Relaxed surfaces of Ba3HfTa2S9 (P63/mmc)

Miller indices refer to the conventional cell with roughly a = 7.0 Å, c = 17.1 Å. A slab's termination, or an adsorbate's site, needn't be the most stable one. Unless it was free, the lattice is the bulk crystal's, which may come from another functional.

A (10-10) slab (12 Ba, 4 Hf, 36 S and 8 Ta atoms), relaxed in r2SCAN with the first 24 atoms held:
60
Lattice="6.983 0 0 0 17.0965 0 0 0 27.9127" pbc="T T F"
S 1.727 9.989 11.951
S 5.256 9.989 11.951
S 1.727 15.656 11.951
S 5.256 15.656 11.951
Ba 0 1.319 12.948
Ba 0 7.229 12.948
Ta 0 11.459 12.948
Ta 0 14.185 12.948
S 3.491 1.44 12.97
S 3.491 7.108 12.97
S 1.73 4.274 13.947
S 5.253 4.274 13.947
S 1.761 12.822 13.965
S 5.222 12.822 13.965
S 0 9.989 14.943
S 0 15.656 14.943
Ta 3.491 2.911 14.964
Ta 3.491 5.637 14.964
Ba 3.491 9.867 14.964
Ba 3.491 15.777 14.964
S 1.765 1.44 15.961
S 5.218 1.44 15.961
S 1.765 7.108 15.961
S 5.218 7.108 15.961
S 1.647 4.274 8.038
S 5.336 4.274 8.038
S 3.491 10.346 8.932
S 3.491 15.299 8.932
Ta 0 2.951 9.191
Ta 0 5.597 9.191
Ba 0 9.896 9.317
Ba 0 15.749 9.317
S 1.692 1.318 9.772
S 5.291 1.318 9.772
S 1.692 7.231 9.772
S 5.291 7.231 9.772
Hf 3.491 8.719 10.689
Hf 3.491 16.925 10.689
Ba 3.491 4.274 10.839
S 0 12.822 10.809
Ba 3.491 12.822 11.096
S 0 4.274 11.151
Ba 0 4.274 16.817
S 3.491 12.822 16.762
S 3.491 4.274 17.103
Ba 0 12.822 17.073
Hf 0 0.171 17.223
Hf 0 8.377 17.223
S 1.799 9.866 18.141
S 5.184 9.866 18.141
S 1.799 15.779 18.141
S 5.184 15.779 18.141
Ba 3.491 1.348 18.595
Ba 3.491 7.2 18.595
Ta 3.491 11.499 18.722
Ta 3.491 14.145 18.722
S 0 1.798 18.981
S 0 6.75 18.981
S 1.844 12.822 19.875
S 5.139 12.822 19.875

A (10-10) slab (12 Ba, 4 Hf, 36 S and 8 Ta atoms), relaxed in r2SCAN with the first 24 atoms held:
60
Lattice="6.983 0 0 0 17.0965 0 0 0 29.8674" pbc="T T F"
S 1.727 9.989 12.929
S 5.256 9.989 12.929
S 1.727 15.656 12.929
S 5.256 15.656 12.929
Ba 0 1.319 13.926
S 3.491 1.44 13.947
S 3.491 7.108 13.947
Ba 0 7.229 13.926
Ta 0 11.459 13.926
Ta 0 14.185 13.926
S 1.73 4.274 14.925
S 5.253 4.274 14.925
S 1.761 12.822 14.943
S 5.222 12.822 14.943
Ta 3.491 2.911 15.942
Ta 3.491 5.637 15.942
Ba 3.491 9.867 15.942
S 0 9.989 15.92
S 0 15.656 15.92
Ba 3.491 15.777 15.942
S 1.765 1.44 16.939
S 5.218 1.44 16.939
S 1.765 7.108 16.939
S 5.218 7.108 16.939
S 0 1.111 7.977
S 0 7.438 7.977
S 1.684 4.274 8.768
S 5.299 4.274 8.768
Ta 0 2.731 9.538
Ta 0 5.817 9.538
Ba 0 9.584 10.283
Ba 0 16.061 10.283
S 1.736 1.38 10.888
S 5.247 1.38 10.888
S 1.736 7.168 10.888
S 5.247 7.168 10.888
Ba 3.491 4.274 11.47
S 0 4.274 11.674
S 0 12.822 11.767
Hf 3.491 0.165 12.043
Hf 3.491 8.383 12.043
Ba 3.491 12.822 12.439
Ba 0 4.274 17.428
Hf 0 8.714 17.824
Hf 0 16.931 17.824
S 3.491 4.274 18.1
S 3.491 12.822 18.193
Ba 0 12.822 18.397
S 1.756 9.928 18.979
S 5.227 9.928 18.979
S 1.756 15.717 18.979
S 5.227 15.717 18.979
Ba 3.491 1.036 19.585
Ba 3.491 7.513 19.585
Ta 3.491 11.28 20.33
Ta 3.491 14.365 20.33
S 1.807 12.822 21.099
S 5.176 12.822 21.099
S 3.491 9.659 21.89
S 3.491 15.986 21.89

A (10-12) slab (18 Ba, 6 Hf, 54 S and 12 Ta atoms), relaxed in r2SCAN with the first 44 atoms held:
90
Lattice="6.983 0 0 0 20.9422 0 0 0 32.2206" pbc="T T F"
S 1.727 4.073 12.837
S 5.256 4.073 12.837
Ta 3.491 19.723 12.783
S 0 6.985 13.627
Ba 3.491 6.975 13.642
S 3.491 10.465 13.615
Ba 3.491 13.87 13.581
Ba 0 17.446 13.642
Ba 0 10.552 13.703
S 0 13.956 13.669
S 3.491 17.436 13.656
S 1.765 20.348 14.447
S 5.218 20.348 14.447
Ta 0 4.698 14.5
Ba 3.491 2.234 15.227
S 0 2.346 15.279
S 1.761 5.224 16.118
S 5.222 5.224 16.118
Ta 0 6.924 16.075
S 1.727 8.7 16.11
S 5.256 8.7 16.11
Hf 3.491 10.464 16.11
S 1.727 12.229 16.111
S 5.256 12.229 16.111
Ta 0 14.005 16.146
S 1.761 15.705 16.103
S 5.222 15.705 16.103
Hf 0 20.936 16.11
S 0 18.583 16.942
Ba 3.491 18.694 16.994
Ta 0 16.231 17.72
S 1.765 0.581 17.774
S 5.218 0.581 17.774
Ba 0 10.377 18.518
Ba 0 3.483 18.579
S 3.491 3.493 18.564
S 0 6.973 18.552
Ba 3.491 7.059 18.64
S 3.491 10.464 18.606
S 0 13.943 18.593
Ba 3.491 13.954 18.579
Ta 3.491 1.206 19.437
S 1.727 16.855 19.384
S 5.256 16.855 19.384
S 1.655 7.636 7.924
S 5.328 7.636 7.924
S 0 13.522 8.579
S 3.491 10.495 8.732
Ba 0 10.276 9.032
Ba 3.491 13.668 9.13
Ta 3.491 8.075 9.185
S 3.491 5.373 9.885
Ba 0 6.227 10.201
Hf 0 13.906 10.945
S 1.82 15.679 10.98
S 5.163 15.679 10.98
S 1.833 8.559 11.223
S 5.15 8.559 11.223
Ta 3.491 10.312 11.168
S 1.766 19.116 11.17
S 5.217 19.116 11.17
S 1.753 12.11 11.307
S 5.23 12.11 11.307
Hf 3.491 3.574 11.426
Ta 3.491 17.422 11.361
S 3.491 1.156 11.723
Ba 0 0.872 12.282
Ba 0 20.056 19.939
S 3.491 19.772 20.498
Hf 3.491 17.355 20.795
Ta 3.491 3.507 20.86
S 1.753 8.819 20.913
S 5.23 8.819 20.913
S 1.833 12.369 20.997
S 5.15 12.369 20.997
S 1.766 1.812 21.051
S 5.217 1.812 21.051
Ta 3.491 10.617 21.052
S 1.82 5.25 21.241
S 5.163 5.25 21.241
Hf 0 7.022 21.276
Ba 0 14.702 22.02
S 3.491 15.555 22.335
Ta 3.491 12.854 23.035
Ba 3.491 7.261 23.091
Ba 0 10.653 23.188
S 3.491 10.434 23.489
S 0 7.407 23.642
S 1.655 13.293 24.297
S 5.328 13.293 24.297

A (20-21) slab (24 Ba, 8 Hf, 72 S and 16 Ta atoms), relaxed in r2SCAN with the first 57 atoms held:
120
Lattice="6.983 0 0 3.4915 34.7237 0 0 0 29.2469" pbc="T T F"
Ta 3.491 3.796 12.131
S 1.761 11.045 12.399
S 5.222 11.045 12.399
Ba 6.983 16.73 12.372
S 3.491 16.846 12.414
Ba 3.491 28.408 12.39
S 6.983 28.412 12.373
S 5.256 34.213 12.382
S 8.71 34.213 12.382
Ba 3.491 7.961 12.868
S 6.983 8.084 12.868
S 5.256 25.441 12.9
S 8.71 25.441 12.9
Hf 3.491 32.617 13.135
S 1.765 5.07 13.369
S 5.218 5.07 13.369
S 3.491 22.426 13.401
Ba 6.983 22.55 13.401
S 3.491 2.099 13.897
Ba 6.983 2.102 13.879
S 6.983 13.665 13.855
Ba 3.491 13.781 13.897
S 5.253 19.466 13.87
S 8.713 19.466 13.87
S 5.256 31.021 13.887
S 8.71 31.021 13.887
Ta 6.983 26.715 14.138
Hf 6.983 6.311 14.623
Ta 3.491 17.946 14.634
Ta 6.983 29.4 14.613
Ta 3.491 20.631 15.109
Ba 6.983 33.565 15.349
S 3.491 10.523 15.35
Ba 6.983 10.52 15.368
S 1.765 16.325 15.36
S 5.218 16.325 15.36
S 5.222 27.88 15.377
S 8.744 27.88 15.377
S 3.491 33.681 15.392
Ba 3.491 24.797 15.846
S 6.983 24.92 15.845
S 1.765 7.552 15.877
S 5.218 7.552 15.877
Hf 6.983 14.729 16.112
S 5.218 21.905 16.347
S 8.748 21.905 16.347
S 6.983 4.538 16.379
Ba 3.491 4.661 16.379
S 1.761 1.577 16.848
S 5.222 1.577 16.848
S 6.983 30.501 16.833
S 1.765 13.133 16.865
S 5.218 13.133 16.865
S 3.491 18.935 16.874
Ba 6.983 18.938 16.857
Ba 3.491 30.616 16.875
Ta 3.491 8.827 17.115
S 3.491 14.23 8.021
S 5.333 20.451 8.064
S 8.633 20.451 8.064
Ba 6.983 14.638 8.421
Ta 6.983 18.942 8.958
S 5.293 17.221 9.236
S 8.673 17.221 9.236
S 6.983 11.593 9.43
Ta 6.983 21.546 9.431
Ba 3.491 11.511 9.769
S 1.774 8.561 9.889
S 5.209 8.561 9.889
Hf 3.491 15.645 9.971
S 3.491 26.264 9.965
S 5.293 23.06 10.298
S 8.673 23.06 10.298
Ba 6.983 25.759 10.296
S 3.491 5.547 10.513
Ba 6.983 5.596 10.667
Ba 3.491 19.998 10.841
Ta 6.983 9.543 10.872
S 1.753 2.525 10.957
S 5.23 2.525 10.957
S 3.491 31.333 10.994
S 1.714 14.198 11.055
S 5.269 14.198 11.055
S 6.983 19.895 11.121
Ba 6.983 31.711 11.373
Hf 3.491 24.377 11.46
Ta 6.983 12.518 11.726
Ta 3.491 1.12 11.823
Ta 3.491 11.495 17.41
Ta 6.983 0.022 17.578
Hf 6.983 22.943 17.783
Ba 3.491 15.674 17.869
Ta 6.983 2.688 18.08
S 3.491 27.394 18.128
S 5.229 33.125 18.219
S 8.737 33.125 18.219
S 6.983 15.985 18.267
S 1.779 10.039 18.354
S 5.204 10.039 18.354
Ba 6.983 27.265 18.376
Ba 6.983 7.131 18.458
Ba 3.491 21.562 18.945
S 3.491 7.125 19.002
S 5.188 24.251 18.968
S 8.778 24.251 18.968
S 6.983 21.052 19.28
Hf 6.983 31.602 19.261
Ba 3.491 0.848 19.487
S 1.628 3.987 19.531
S 5.355 3.987 19.531
Ta 3.491 25.748 19.828
S 6.983 0.98 19.868
S 5.176 30.072 20.003
S 8.79 30.072 20.003
Hf 3.491 5.148 20.196
Ta 3.491 28.345 20.29
Ba 3.491 32.626 20.844
S 5.143 26.854 21.192
S 8.823 26.854 21.192
S 6.983 33.007 21.255
